Relaxed point defects in SrNiO2 (P212121)

Each is one defect in a periodic cell, named by the atoms that it adds and removes. Nearby atoms may have rearranged, and its site needn't be the most stable one. Unless it was free, the lattice is the bulk crystal's, which may come from another functional.

One O vacancy (Ni16O31Sr16, charge +1, atomic moments summing to 1.1 μB), loosely relaxed in r2SCAN:
63
Lattice="0 -10.0026 0 0 -5.0013 9.2324 -9.9297 -5.0013 0" pbc="T T T"
Ni -8.055 -6.296 0.011
Ni -0.544 -6.259 0.003
Ni -5.588 -6.219 0.007
O -6.681 -12.441 0.71
O -6.74 -7.495 0.726
O -1.842 -7.43 0.709
O -1.775 -2.484 0.688
O -9.216 -11.453 1.366
O -4.176 -11.378 1.352
O -9.221 -6.36 1.398
O -4.321 -6.384 1.354
Sr -8.75 -8.899 1.611
Sr -3.801 -8.846 1.595
Sr -3.808 -3.86 1.573
Sr -8.614 -13.855 1.727
Sr -1.214 -11.374 3.024
Sr -6.09 -11.346 3.02
Sr -1.193 -6.378 3.01
Sr -6.132 -6.377 3.062
O -5.71 -13.895 3.22
O -0.693 -8.924 3.232
O -0.707 -3.911 3.239
O -5.687 -8.894 3.257
O -8.14 -15.001 3.939
O -8.146 -9.969 3.906
O -3.196 -9.946 3.899
O -3.209 -4.949 3.883
Ni -9.404 -13.784 4.628
Ni -6.932 -13.762 4.626
Ni -4.462 -13.734 4.591
Ni -9.413 -8.766 4.631
Ni -6.929 -8.77 4.645
Ni -1.952 -8.756 4.607
Ni -4.44 -8.73 4.619
Ni -1.971 -3.757 4.603
O -0.716 -12.562 5.335
O -5.691 -12.527 5.318
O -0.69 -7.555 5.311
O -5.675 -7.539 5.344
O -8.16 -13.637 6.017
O -3.224 -13.581 5.97
O -8.182 -8.649 6.042
O -3.18 -8.585 5.995
Sr -8.594 -11.197 6.113
Sr -8.616 -16.172 6.222
Sr -3.68 -11.106 6.184
Sr -3.629 -6.131 6.188
Sr -6.249 -13.637 7.631
Sr -1.441 -13.572 7.619
Sr -6.226 -8.61 7.614
Sr -1.246 -8.634 7.615
O -1.645 -6.057 7.826
O -6.7 -16.084 7.862
O -6.852 -11.078 7.861
O -1.81 -11.066 7.862
O -9.224 -15.083 8.526
O -4.183 -15.026 8.498
O -4.343 -10.05 8.5
Ni -7.949 -16.277 9.229
Ni -5.424 -16.23 9.219
Ni -2.905 -16.222 9.21
Ni -3.074 -11.243 9.212
Ni -0.421 -6.253 9.222

One Sr vacancy (Ni16O32Sr15, charge -2), relaxed in r2SCAN:
63
Lattice="0 -10.0026 0 0 -5.0013 9.2324 -9.9297 -5.0013 0" pbc="T T T"
Ni -3.033 -11.23 0.009
Ni -3.023 -6.227 0.007
Ni -0.526 -6.232 0.01
O -6.683 -12.404 0.656
O -6.734 -7.456 0.678
O -1.815 -7.416 0.735
O -1.833 -2.461 0.716
O -9.187 -11.352 1.343
O -9.22 -6.515 1.285
O -4.283 -11.37 1.394
O -4.284 -6.375 1.387
Sr -8.716 -8.892 1.567
Sr -3.799 -8.849 1.634
Sr -3.76 -3.855 1.634
Sr -6.311 -11.486 2.936
Sr -6.325 -6.326 2.939
Sr -0.997 -11.298 2.983
Sr -0.995 -6.451 2.998
O -5.695 -8.945 3.222
O -0.684 -3.902 3.226
O -5.656 -13.959 3.266
O -0.732 -8.921 3.317
O -8.155 -9.992 3.902
O -3.169 -9.953 3.924
O -3.141 -4.954 3.912
O -8.155 -15.064 4.043
Ni -9.392 -13.781 4.637
Ni -4.414 -13.753 4.617
Ni -9.388 -8.753 4.608
Ni -6.919 -8.776 4.611
Ni -4.451 -8.747 4.604
Ni -1.925 -3.742 4.615
Ni -6.911 -13.82 4.658
Ni -1.96 -8.748 4.659
O -5.66 -12.553 5.316
O -0.669 -12.542 5.328
O -5.686 -7.543 5.295
O -0.679 -7.538 5.358
O -8.138 -13.612 6.031
O -3.16 -13.578 6
O -8.147 -8.61 5.997
O -3.238 -8.578 6.022
Sr -8.636 -16.151 6.241
Sr -8.59 -11.166 6.175
Sr -3.678 -11.125 6.203
Sr -3.698 -6.122 6.201
Sr -6.259 -13.618 7.64
Sr -1.325 -8.636 7.636
Sr -1.273 -13.662 7.71
Sr -6.333 -8.63 7.701
O -6.709 -16.076 7.808
O -6.706 -11.088 7.812
O -1.789 -11.105 7.847
O -1.836 -6.116 7.834
O -9.272 -10.185 8.363
O -9.24 -15.043 8.493
O -4.238 -14.962 8.533
O -4.271 -10.001 8.528
Ni -7.961 -16.261 9.205
Ni -5.48 -16.193 9.218
Ni -7.985 -11.258 9.177
Ni -5.49 -11.227 9.22
Ni -0.55 -6.302 9.182

One Ni vacancy (Ni15O32Sr16, charge -2), loosely relaxed in r2SCAN:
63
Lattice="0 -10.0026 0 0 -5.0013 9.2324 -9.9297 -5.0013 0" pbc="T T T"
Ni -7.99 -11.262 0.002
Ni -5.497 -11.245 0.012
Ni -5.504 -6.256 0.015
Ni -7.983 -6.238 0.011
Ni -0.523 -1.227 0.026
O -1.793 -7.444 0.607
O -6.762 -12.455 0.733
O -6.765 -7.455 0.727
O -1.777 -2.47 0.704
O -9.243 -11.417 1.377
O -4.246 -11.41 1.391
O -9.226 -6.404 1.401
O -4.219 -6.446 1.359
Sr -8.748 -8.869 1.595
Sr -3.801 -3.868 1.567
Sr -3.572 -8.905 1.7
Sr -8.811 -13.91 1.869
Sr -6.117 -11.379 3.03
O -1.057 -8.867 2.989
Sr -6.061 -6.396 3.049
Sr -1.207 -6.384 2.992
Sr -1.17 -11.334 3.051
O -5.684 -13.9 3.229
O -0.699 -3.901 3.221
O -5.639 -8.939 3.259
O -7.991 -15.148 3.881
O -8.138 -9.981 3.908
O -3.192 -4.932 3.86
O -3.197 -10.066 3.999
Ni -6.978 -13.79 4.629
Ni -4.452 -13.745 4.604
Ni -9.394 -8.75 4.606
Ni -6.907 -8.776 4.638
Ni -1.97 -8.735 4.597
Ni -1.954 -3.739 4.592
Ni -4.428 -8.807 4.667
O -5.68 -12.545 5.319
O -0.691 -12.536 5.306
O -1.025 -7.258 5.286
O -5.639 -7.577 5.357
O -3.176 -13.599 5.987
O -3.183 -8.671 6.048
O -8.172 -8.584 5.989
Sr -8.63 -15.986 6.103
O -8.065 -13.62 6.112
Sr -8.701 -11.294 6.112
Sr -3.441 -6.192 6.117
Sr -3.692 -11.151 6.242
Sr -1.222 -8.585 7.544
Sr -6.216 -13.642 7.639
Sr -1.204 -13.603 7.603
Sr -6.351 -8.627 7.659
O -1.763 -11.037 7.811
O -6.754 -16.097 7.866
O -6.754 -11.096 7.864
O -1.754 -6.049 7.888
O -4.253 -15.065 8.523
O -9.229 -15.013 8.542
O -9.227 -10.025 8.549
O -4.309 -10.029 8.531
Ni -3.008 -16.259 9.228
Ni -3.015 -11.242 9.182
Ni -0.534 -11.218 9.213

One interstitial O atom (Ni16O33Sr16, charge -2), loosely relaxed in r2SCAN:
65
Lattice="0 -10.0026 0 0 -5.0013 9.2324 -9.9297 -5.0013 0" pbc="T T T"
Ni -5.48 -11.152 0.015
Ni -8.001 -11.136 0.004
O -6.752 -7.608 0.615
O -1.763 -7.491 0.663
O -1.783 -2.485 0.682
O -6.768 -12.153 0.845
O -6.521 -4.763 0.949
O -4.207 -6.477 1.326
O -4.227 -11.369 1.376
O -9.267 -11.333 1.364
O -9.224 -6.425 1.371
Sr -4.177 -3.931 1.462
Sr -8.635 -13.872 1.569
Sr -8.75 -8.853 1.58
Sr -3.79 -8.859 1.561
Sr -6.259 -6.288 2.823
Sr -1.229 -11.401 2.964
Sr -1.245 -6.363 2.952
Sr -6.065 -11.303 3.104
O -0.716 -8.927 3.213
O -5.671 -8.838 3.231
O -0.674 -3.918 3.244
O -5.645 -13.874 3.357
O -8.142 -14.947 3.936
O -3.2 -9.961 3.885
O -8.101 -9.944 3.917
O -3.172 -4.933 3.909
Ni -9.412 -13.742 4.594
Ni -1.956 -8.757 4.592
Ni -9.367 -8.742 4.617
Ni -6.892 -8.711 4.647
Ni -4.432 -8.708 4.607
Ni -1.923 -3.754 4.622
Ni -6.919 -13.734 4.664
Ni -4.404 -13.718 4.66
O -0.663 -12.533 5.313
O -5.646 -7.521 5.35
O -0.714 -7.52 5.278
O -5.651 -12.515 5.369
O -8.196 -13.585 6.006
O -3.134 -13.589 6.023
O -8.14 -8.588 6.024
O -3.173 -8.587 5.978
Sr -8.597 -16.13 6.204
Sr -8.636 -11.143 6.204
Sr -3.677 -11.122 6.212
Sr -3.695 -6.14 6.195
Sr -1.285 -13.655 7.632
Sr -6.25 -13.648 7.609
Sr -1.312 -8.644 7.621
O -6.752 -11.213 7.759
O -1.754 -11.128 7.786
O -1.762 -6.126 7.818
O -6.74 -16.076 7.859
Sr -6.455 -8.732 7.931
O -4.241 -10.112 8.42
O -9.29 -15.008 8.465
O -4.206 -15.038 8.475
O -9.223 -10.057 8.485
Ni -5.462 -11.379 9.133
Ni -2.995 -16.278 9.202
Ni -7.986 -11.347 9.164
Ni -2.988 -11.289 9.171
Ni -0.537 -11.246 9.192
Ni -0.524 -6.264 9.216

One interstitial O atom (Ni16O33Sr16, charge -1, atomic moments summing to 2.9 μB), relaxed in r2SCAN:
65
Lattice="0 -10.0026 0 0 -5.0013 9.2324 -9.9297 -5.0013 0" pbc="T T T"
Ni -5.482 -11.167 0.013
Ni -5.422 -6.217 0.01
O -6.812 -7.654 0.64
O -1.753 -7.53 0.636
O -1.787 -2.466 0.703
O -6.752 -12.247 0.805
O -6.68 -4.988 0.811
O -9.264 -11.377 1.361
O -4.232 -11.361 1.379
O -9.225 -6.433 1.357
O -4.07 -6.407 1.456
Sr -8.668 -13.857 1.594
Sr -8.762 -8.894 1.602
Sr -3.779 -8.853 1.59
Sr -3.914 -3.874 1.551
Sr -1.298 -6.379 2.947
Sr -6.202 -6.317 2.892
Sr -1.199 -11.376 3.001
Sr -6.089 -11.309 3.075
O -0.716 -8.918 3.208
O -5.682 -8.845 3.234
O -0.71 -3.924 3.241
O -5.655 -13.871 3.284
O -8.145 -14.954 3.915
O -3.207 -9.96 3.891
O -8.125 -9.942 3.91
O -3.187 -4.929 3.922
Ni -9.413 -13.747 4.594
Ni -6.92 -13.736 4.628
Ni -4.428 -13.715 4.635
Ni -1.96 -8.756 4.591
Ni -9.393 -8.736 4.609
Ni -6.914 -8.718 4.639
Ni -4.444 -8.709 4.606
Ni -1.949 -3.743 4.622
O -5.663 -12.515 5.338
O -0.685 -12.524 5.304
O -0.718 -7.539 5.287
O -5.666 -7.524 5.351
O -8.178 -13.593 5.989
O -3.178 -13.572 6.011
O -8.163 -8.585 6.013
O -3.184 -8.57 5.963
Sr -8.613 -16.127 6.197
Sr -8.653 -11.144 6.154
Sr -3.689 -11.103 6.207
Sr -3.707 -6.128 6.206
Sr -1.288 -13.659 7.601
Sr -6.261 -13.629 7.614
Sr -1.391 -8.669 7.65
O -6.79 -11.202 7.712
O -1.754 -11.16 7.784
Sr -6.379 -8.698 7.819
O -1.766 -6.123 7.829
O -6.738 -16.075 7.857
O -9.279 -15.029 8.477
O -4.222 -15.016 8.496
O -9.229 -10.08 8.487
O -4.086 -9.955 8.479
Ni -7.995 -16.184 9.229
Ni -2.996 -16.248 9.217
Ni -7.935 -11.284 9.209
Ni -2.966 -11.286 9.191
Ni -0.529 -11.276 9.184
Ni -0.514 -6.28 9.208

One interstitial Sr atom (Ni16O32Sr17, charge +2), loosely relaxed in r2SCAN:
65
Lattice="0 -10.0026 0 0 -5.0013 9.2324 -9.9297 -5.0013 0" pbc="T T T"
Ni -5.539 -11.295 0.013
O -1.793 -7.45 0.636
O -6.848 -12.495 0.717
O -6.78 -7.32 0.746
O -1.75 -2.43 0.688
Sr -9.777 -13.659 1.084
O -4.222 -6.399 1.332
O -9.236 -6.238 1.277
O -4.278 -11.48 1.371
O -9.28 -11.289 1.36
Sr -3.809 -8.926 1.557
Sr -8.731 -8.77 1.579
Sr -3.529 -3.871 1.61
Sr -7.187 -4.607 1.756
Sr -6.146 -11.355 3.031
Sr -1.147 -11.377 3.026
Sr -1.125 -6.321 3.111
O -5.565 -13.912 3.236
O -0.69 -8.922 3.221
O -0.751 -3.893 3.178
O -5.613 -8.95 3.253
Sr -5.534 -6.47 3.342
O -8.144 -9.919 3.829
O -8.05 -15.037 3.944
O -3.122 -9.987 3.887
O -3.204 -5.057 3.943
Ni -9.331 -13.764 4.56
Ni -4.398 -13.767 4.642
Ni -6.902 -8.774 4.601
Ni -4.373 -8.83 4.639
Ni -1.903 -8.773 4.606
Ni -9.412 -8.738 4.55
Ni -1.962 -3.781 4.593
Ni -6.853 -13.796 4.656
O -5.626 -12.568 5.336
O -0.721 -12.55 5.263
O -0.625 -7.563 5.286
O -5.601 -7.663 5.419
O -8.173 -8.589 5.932
O -8.118 -13.616 5.965
O -3.178 -13.626 5.992
O -3.127 -8.628 5.987
Sr -8.549 -11.147 6.084
Sr -8.632 -16.142 6.19
Sr -3.659 -11.144 6.202
Sr -3.674 -6.172 6.296
Sr -1.311 -13.618 7.452
Sr -6.277 -8.648 7.582
Sr -1.246 -8.611 7.57
Sr -6.285 -13.653 7.661
O -6.704 -11.123 7.784
O -1.77 -11.067 7.792
O -1.831 -6.1 7.82
O -6.767 -16.127 7.859
O -9.283 -10.097 8.296
O -4.323 -15.089 8.542
O -9.219 -14.989 8.49
O -4.258 -10.033 8.498
Ni -8.031 -11.281 9.062
Ni -0.563 -6.234 9.136
Ni -3.036 -16.276 9.225
Ni -8.021 -16.233 9.217
Ni -5.485 -11.221 9.208
Ni -3.014 -11.247 9.159
Ni -0.557 -11.137 9.184

One interstitial Ni atom (Ni17O32Sr16, charge +2), relaxed in r2SCAN:
65
Lattice="0 -10.0026 0 0 -5.0013 9.2324 -9.9297 -5.0013 0" pbc="T T T"
Ni -5.431 -11.301 0.014
Ni -0.58 -6.214 0.001
Ni -5.528 -6.248 0.05
Ni -3.1 -6.171 0.089
O -6.753 -7.532 0.632
O -1.851 -7.384 0.725
O -1.645 -2.406 0.657
O -6.669 -12.503 0.773
Ni -5.72 -4.096 1.171
O -9.233 -11.432 1.333
O -9.165 -6.389 1.336
O -4.164 -11.473 1.371
O -4.312 -6.406 1.449
Sr -8.768 -8.885 1.534
Sr -8.831 -13.884 1.556
Sr -3.751 -8.882 1.61
Sr -3.164 -3.82 1.8
Sr -6.094 -11.346 3.029
Sr -6.231 -6.453 3.018
O -5.713 -13.965 3.106
Sr -1.079 -11.325 3.068
Sr -1.104 -6.389 3.079
O -5.667 -8.928 3.211
O -0.742 -8.89 3.232
O -0.789 -3.884 3.198
O -8.191 -9.967 3.846
O -8.205 -14.988 3.866
O -3.189 -9.987 3.925
O -3.163 -5.016 3.973
Ni -6.956 -13.777 4.523
Ni -9.416 -13.758 4.599
Ni -4.453 -13.772 4.56
Ni -6.944 -8.788 4.568
Ni -4.451 -8.766 4.608
Ni -1.972 -8.774 4.632
Ni -9.436 -8.744 4.565
Ni -1.977 -3.757 4.653
O -5.689 -12.577 5.223
O -0.715 -12.542 5.328
O -5.697 -7.56 5.287
O -0.704 -7.556 5.329
O -8.132 -13.622 5.941
O -8.189 -8.613 5.926
O -3.261 -13.591 5.983
O -3.218 -8.624 6.01
Sr -8.608 -16.152 6.188
Sr -8.634 -11.139 6.186
Sr -3.704 -11.132 6.213
Sr -3.654 -6.159 6.201
Sr -6.294 -8.628 7.503
Sr -6.224 -13.666 7.585
Sr -1.326 -13.59 7.635
Sr -1.251 -8.608 7.594
O -6.67 -11.126 7.803
O -1.725 -6.052 7.817
O -6.7 -16.14 7.874
O -1.898 -11.001 7.914
O -9.211 -15.111 8.486
O -4.243 -15.083 8.536
O -9.156 -9.998 8.48
O -4.457 -9.797 8.828
Ni -7.966 -16.31 9.206
Ni -2.944 -16.256 9.207
Ni -7.932 -11.26 9.177
Ni -0.458 -6.19 9.186

One interstitial Ni atom (Ni17O32Sr16, charge +1, atomic moments summing to 1 μB), loosely relaxed in r2SCAN:
65
Lattice="0 -10.0026 0 0 -5.0013 9.2324 -9.9297 -5.0013 0" pbc="T T T"
Ni -7.928 -6.177 0.01
Ni -5.46 -6.153 0.07
O -6.762 -12.462 0.659
O -1.72 -7.492 0.708
O -6.719 -7.394 0.726
O -1.718 -2.454 0.676
Ni -6.219 -4.08 1.314
O -4.228 -11.473 1.362
O -9.207 -11.355 1.373
O -9.213 -6.386 1.351
O -4.196 -6.41 1.4
Sr -9.094 -13.842 1.503
Sr -3.733 -8.9 1.603
Sr -8.745 -8.847 1.566
Sr -3.405 -3.906 1.649
Sr -1.146 -11.367 3.036
Sr -6.119 -11.346 3.033
O -5.666 -13.94 3.15
Sr -6.153 -6.441 3.054
Sr -1.132 -6.378 3.062
O -5.669 -8.932 3.213
O -0.732 -3.903 3.206
O -0.769 -8.914 3.273
O -8.183 -14.96 3.881
O -8.159 -9.972 3.884
O -3.191 -9.992 3.927
O -3.152 -5.015 3.927
Ni -9.416 -13.75 4.616
Ni -6.925 -13.778 4.574
Ni -4.422 -13.79 4.578
Ni -9.407 -8.751 4.587
Ni -6.928 -8.777 4.592
Ni -4.449 -8.771 4.606
Ni -1.95 -3.772 4.62
Ni -1.985 -8.77 4.654
O -5.649 -12.578 5.27
O -0.701 -12.549 5.307
O -5.672 -7.548 5.289
O -0.715 -7.55 5.347
O -8.131 -13.592 5.964
O -3.207 -13.616 5.974
O -8.158 -8.6 5.964
O -3.239 -8.616 6.018
Sr -8.616 -16.131 6.202
Sr -3.637 -11.159 6.204
Sr -8.619 -11.132 6.219
Sr -3.652 -6.146 6.215
Sr -6.163 -8.609 7.505
Sr -6.243 -13.615 7.63
Sr -1.29 -13.638 7.608
Sr -1.31 -8.646 7.622
O -6.719 -16.079 7.839
O -1.754 -11.124 7.838
O -1.758 -6.097 7.824
O -6.673 -11.041 7.866
O -9.224 -15.026 8.499
O -4.245 -15.048 8.531
O -9.221 -10.032 8.479
O -4.185 -10.046 8.545
Ni -2.983 -16.269 9.213
Ni -7.977 -16.223 9.203
Ni -5.468 -16.249 9.219
Ni -2.974 -11.299 9.223
Ni -0.512 -11.232 9.225
Ni -0.5 -6.248 9.193

O in place of one Sr atom (Ni16O33Sr15, charge -2, atomic moments summing to 1.9 μB), relaxed in r2SCAN:
64
Lattice="0 -10.0026 0 0 -5.0013 9.2324 -9.9297 -5.0013 0" pbc="T T T"
Ni -7.992 -11.158 0.013
Ni -3.019 -11.225 0.008
Ni -5.481 -11.118 0.011
Ni -7.962 -6.188 0.006
O -6.749 -7.549 0.629
O -1.814 -7.431 0.706
O -1.833 -2.46 0.716
O -6.712 -12.207 0.77
O -6.622 -4.94 0.8
O -9.226 -6.499 1.311
O -4.264 -6.427 1.341
O -9.248 -11.287 1.358
O -4.265 -11.331 1.402
Sr -8.732 -8.885 1.619
Sr -4.033 -3.868 1.553
Sr -3.798 -8.851 1.667
Sr -6.434 -6.241 2.887
Sr -6.271 -11.398 3.027
Sr -1.081 -11.294 2.988
Sr -1.087 -6.423 2.985
O -0.696 -3.883 3.244
O -5.697 -13.914 3.335
O -5.734 -8.878 3.253
O -0.779 -8.907 3.311
O -8.175 -9.956 3.938
O -3.22 -9.937 3.933
O -3.189 -4.911 3.889
O -8.205 -15.025 4.073
Ni -9.447 -13.758 4.645
Ni -4.445 -13.726 4.644
Ni -9.418 -8.721 4.635
Ni -4.491 -8.708 4.635
Ni -1.958 -3.724 4.608
Ni -6.96 -13.781 4.691
Ni -6.951 -8.721 4.657
Ni -2.002 -8.728 4.656
O -0.711 -12.512 5.33
O -5.714 -7.517 5.347
O -0.732 -7.502 5.341
O -5.692 -12.522 5.354
O -3.176 -13.575 6.01
O -8.196 -8.58 6.04
O -3.254 -8.563 6.031
O -8.203 -13.583 6.057
Sr -8.628 -11.154 6.154
Sr -3.69 -11.11 6.17
Sr -3.729 -6.127 6.201
Sr -8.673 -16.123 6.261
Sr -6.252 -13.643 7.606
Sr -1.353 -8.634 7.633
Sr -1.309 -13.652 7.69
O -6.741 -16.044 7.845
O -6.742 -11.167 7.77
O -1.792 -11.119 7.816
O -1.813 -6.119 7.838
Sr -6.537 -8.64 7.912
O -9.265 -10.17 8.384
O -9.288 -14.99 8.497
O -4.206 -14.951 8.515
O -4.264 -10.071 8.461
Ni -5.488 -11.268 9.194
Ni -3.025 -11.269 9.197
Ni -0.549 -11.213 9.23
Ni -0.535 -6.314 9.187

O in place of one Sr atom (Ni16O33Sr15, charge -4), relaxed in r2SCAN:
64
Lattice="0 -10.0026 0 0 -5.0013 9.2324 -9.9297 -5.0013 0" pbc="T T T"
Ni -3.042 -11.249 0.005
Ni -8.038 -11.077 0.013
Ni -5.516 -11.116 0.02
O -6.744 -7.574 0.614
O -1.768 -7.481 0.679
O -1.844 -2.466 0.714
O -6.805 -12.083 0.838
O -6.323 -4.697 0.956
O -9.237 -6.52 1.305
O -4.197 -6.473 1.334
O -4.286 -11.348 1.4
O -9.293 -11.215 1.36
Sr -4.125 -3.944 1.523
Sr -8.696 -8.854 1.629
Sr -3.846 -8.841 1.6
Sr -6.503 -6.152 2.739
Sr -1.101 -11.318 2.959
Sr -1.137 -6.421 2.954
Sr -6.216 -11.41 3.072
O -5.73 -8.899 3.224
O -0.693 -3.905 3.245
O -0.763 -8.918 3.299
O -5.665 -13.913 3.416
O -8.148 -9.971 3.947
O -3.215 -9.948 3.912
O -3.17 -4.934 3.95
O -8.198 -15.01 4.091
Ni -9.442 -13.746 4.642
Ni -9.398 -8.733 4.628
Ni -6.931 -8.706 4.641
Ni -4.482 -8.698 4.593
Ni -1.997 -8.735 4.636
Ni -1.936 -3.732 4.631
Ni -6.95 -13.773 4.728
Ni -4.421 -13.722 4.7
O -0.677 -12.508 5.313
O -5.694 -7.478 5.268
O -0.739 -7.497 5.327
O -5.683 -12.512 5.39
O -8.178 -8.564 6.025
O -3.251 -8.549 5.996
O -8.217 -13.576 6.065
O -3.13 -13.566 6.051
Sr -8.607 -11.156 6.176
Sr -3.729 -11.1 6.225
Sr -3.781 -6.133 6.211
Sr -8.654 -16.117 6.259
Sr -6.26 -13.618 7.635
Sr -1.404 -8.646 7.647
Sr -1.285 -13.677 7.69
O -6.741 -11.179 7.763
O -1.756 -11.153 7.766
O -1.84 -6.131 7.83
O -6.766 -16.042 7.851
Sr -6.75 -8.718 8.166
O -9.26 -10.173 8.363
O -4.192 -10.094 8.422
O -4.224 -14.986 8.499
O -9.338 -14.945 8.463
Ni -8.003 -11.349 9.144
Ni -5.445 -11.331 9.142
Ni -2.981 -11.295 9.175
Ni -0.55 -11.213 9.199
Ni -0.558 -6.302 9.191

O in place of one Sr atom (Ni16O33Sr15, charge -3, atomic moments summing to 2.8 μB), loosely relaxed in r2SCAN:
64
Lattice="0 -10.0026 0 0 -5.0013 9.2324 -9.9297 -5.0013 0" pbc="T T T"
Ni -7.993 -11.163 0.021
Ni -3.019 -11.213 0.017
Ni -5.486 -11.124 0.005
O -6.799 -7.629 0.643
O -1.768 -7.502 0.651
O -1.826 -2.437 0.741
O -6.712 -12.219 0.772
O -6.591 -4.982 0.782
O -9.212 -6.493 1.309
O -9.255 -11.299 1.364
O -4.275 -11.328 1.4
O -4.076 -6.397 1.456
Sr -8.758 -8.879 1.603
Sr -3.816 -8.834 1.646
Sr -4.055 -3.874 1.554
Sr -6.448 -6.258 2.841
Sr -1.192 -6.426 2.933
Sr -6.268 -11.396 3.032
Sr -1.069 -11.288 2.987
O -5.742 -8.882 3.248
O -0.713 -3.904 3.247
O -5.706 -13.927 3.34
O -0.794 -8.9 3.297
O -8.168 -9.956 3.942
O -3.235 -9.943 3.935
O -3.194 -4.907 3.929
O -8.22 -15.038 4.072
Ni -9.463 -13.755 4.639
Ni -9.42 -8.725 4.627
Ni -4.499 -8.703 4.624
Ni -1.963 -3.717 4.619
Ni -6.972 -13.793 4.693
Ni -4.453 -13.716 4.652
Ni -6.956 -8.713 4.656
Ni -2.014 -8.726 4.651
O -5.708 -12.52 5.348
O -0.702 -12.501 5.31
O -5.716 -7.501 5.331
O -0.754 -7.503 5.331
O -8.219 -13.587 6.049
O -3.182 -13.544 6.019
O -8.206 -8.565 6.037
O -3.266 -8.538 6.012
Sr -8.66 -11.165 6.165
Sr -3.74 -11.088 6.22
Sr -3.76 -6.106 6.212
Sr -8.692 -16.106 6.273
Sr -6.292 -13.61 7.636
Sr -1.285 -13.67 7.665
O -6.768 -11.174 7.708
Sr -1.479 -8.658 7.708
O -6.75 -16.048 7.845
O -1.744 -11.162 7.775
O -1.817 -6.115 7.841
Sr -6.56 -8.682 7.932
O -9.248 -10.169 8.378
O -9.29 -14.98 8.507
O -4.216 -14.951 8.51
O -4.051 -9.919 8.484
Ni -2.959 -11.271 9.202
Ni -7.926 -11.221 9.22
Ni -5.388 -11.237 9.215
Ni -0.523 -11.248 9.207
Ni -0.52 -6.31 9.185

O in place of one Ni atom (Ni15O33Sr16, charge -2), relaxed in r2SCAN:
64
Lattice="0 -10.0026 0 0 -5.0013 9.2324 -9.9297 -5.0013 0" pbc="T T T"
Ni -7.962 -6.209 0.023
Ni -5.479 -6.228 0.001
Ni -0.495 -6.215 0.007
Ni -0.498 -1.242 0.038
O -1.753 -7.448 0.644
O -6.718 -12.438 0.698
O -6.739 -7.431 0.711
O -1.744 -2.467 0.72
O -9.188 -11.396 1.391
O -4.222 -11.393 1.358
O -9.201 -6.382 1.421
O -4.216 -6.421 1.368
Sr -3.596 -8.885 1.617
Sr -8.709 -8.841 1.578
Sr -3.76 -3.833 1.553
Sr -8.786 -13.865 1.812
Sr -1.232 -6.315 2.944
Sr -6.072 -11.35 3.016
O -1.151 -8.784 2.95
Sr -6.075 -6.324 3.022
O -5.652 -13.846 3.211
Sr -1.022 -11.289 3.202
O -5.633 -8.86 3.197
O -0.652 -3.892 3.23
O -7.993 -15.056 3.831
O -3.188 -4.916 3.838
O -8.064 -9.982 3.881
O -3.272 -9.992 3.906
Ni -6.951 -13.727 4.607
Ni -4.424 -13.707 4.587
Ni -9.338 -8.804 4.617
Ni -1.969 -8.757 4.585
Ni -6.866 -8.745 4.602
Ni -4.431 -8.721 4.592
Ni -1.918 -3.78 4.606
O -1.112 -7.238 5.21
O -5.628 -12.495 5.302
O -5.626 -7.507 5.301
O -0.638 -12.709 5.399
O -1.049 -10.076 5.396
O -3.154 -13.613 5.984
O -8.097 -8.616 5.975
O -3.243 -8.607 6
Sr -8.689 -15.892 6.056
O -8.02 -13.546 6.105
Sr -8.643 -11.245 6.146
Sr -3.469 -6.135 6.134
Sr -3.444 -11.117 6.16
Sr -1.159 -8.644 7.475
Sr -6.159 -13.593 7.602
Sr -6.279 -8.602 7.626
Sr -1.216 -13.638 7.663
O -6.723 -16.058 7.846
O -6.745 -11.052 7.87
O -1.739 -11.062 7.888
O -1.706 -6.1 7.866
O -4.196 -15.052 8.494
O -4.256 -10.033 8.513
O -9.204 -15.004 8.55
O -9.217 -10.005 8.568
Ni -2.965 -16.274 9.216
Ni -7.95 -16.24 9.22
Ni -5.461 -16.221 9.211
Ni -2.99 -11.245 9.214

O in place of one Ni atom (Ni15O33Sr16, charge -4), loosely relaxed in r2SCAN:
64
Lattice="0 -10.0026 0 0 -5.0013 9.2324 -9.9297 -5.0013 0" pbc="T T T"
Ni -7.989 -6.21 0.016
Ni -5.507 -6.224 0.008
Ni -0.499 -6.205 0.031
Ni -0.521 -1.251 0.041
O -1.774 -7.433 0.644
O -6.709 -12.446 0.69
O -6.772 -7.44 0.699
O -1.765 -2.487 0.684
O -9.174 -11.406 1.399
O -4.226 -11.398 1.36
O -9.217 -6.396 1.418
O -4.252 -6.431 1.379
Sr -3.739 -3.825 1.542
Sr -8.751 -8.845 1.59
Sr -3.513 -8.894 1.697
Sr -8.804 -13.865 1.806
O -1.058 -8.775 2.897
Sr -6.052 -11.335 3.017
Sr -6.066 -6.35 3.028
Sr -1.234 -6.343 2.955
O -5.683 -13.851 3.196
O -5.661 -8.873 3.179
O -0.673 -3.897 3.223
Sr -0.911 -11.171 3.381
O -8.004 -15.095 3.826
O -3.224 -4.899 3.803
O -8.071 -10.029 3.853
O -3.254 -9.978 3.891
Ni -2.009 -8.61 4.515
Ni -6.973 -13.744 4.603
Ni -4.453 -13.701 4.574
Ni -9.354 -8.865 4.617
Ni -6.9 -8.764 4.582
Ni -4.463 -8.739 4.605
Ni -1.947 -3.781 4.588
O -1.051 -7.097 5.228
O -5.671 -12.502 5.285
O -5.681 -7.51 5.296
O -0.641 -12.804 5.432
O -0.926 -10.172 5.542
O -3.189 -13.602 5.974
O -8.109 -8.679 5.982
O -3.261 -8.57 6.008
Sr -8.686 -15.94 6.082
O -8.019 -13.568 6.12
Sr -8.681 -11.261 6.119
Sr -3.257 -11.053 6.106
Sr -3.378 -6.169 6.06
Sr -1.093 -8.651 7.339
Sr -6.123 -13.584 7.583
Sr -6.228 -8.597 7.578
Sr -1.261 -13.635 7.687
O -6.717 -16.047 7.853
O -6.767 -11.044 7.867
O -1.754 -11.028 7.943
O -1.722 -6.077 7.869
O -4.201 -15.033 8.503
O -4.291 -10.022 8.529
O -9.193 -15.001 8.577
O -9.247 -9.993 8.585
Ni -2.978 -16.271 9.207
Ni -7.944 -16.24 9.227
Ni -5.459 -16.215 9.214
Ni -3.019 -11.24 9.224
